Relaxed crystal structures

LiBeN (P21/c), relaxed in r2SCAN:
{"group": "P2_1/c", "cell": {"a": 3.826, "b": 5.712, "c": 5.247, "beta": 118.52}, "sites": [["Li", "4e", 0.3183, 0.9128, 0.591], ["Be", "4e", 0.0696, 0.3655, 0.4054], ["N", "4e", 0.061, 0.3646, 0.7218]]}

LiBeN (P213), relaxed in r2SCAN:
{"group": "P2_13", "cell": {"a": 4.517}, "sites": [["Li", "4a", 0.3179, 0.3179, 0.3179], ["Be", "4a", 0.6576, 0.6576, 0.6576], ["N", "4a", 0.054, 0.054, 0.054]]}

Li6BeSiN4 (I-4), relaxed in r2SCAN:
{"group": "I-4", "cell": {"a": 4.615, "c": 8.928}, "sites": [["Si", "2a", 0, 0, 0], ["Be", "2c", 0, 0.5, 0.25], ["Li", "2b", 0, 0, 0.5], ["Li", "2d", 0, 0.5, 0.75], ["Li", "4e", 0, 0, 0.2679], ["Li", "4f", 0, 0.5, 0.5092], ["N", "8g", 0.1987, 0.2395, 0.1209]]}
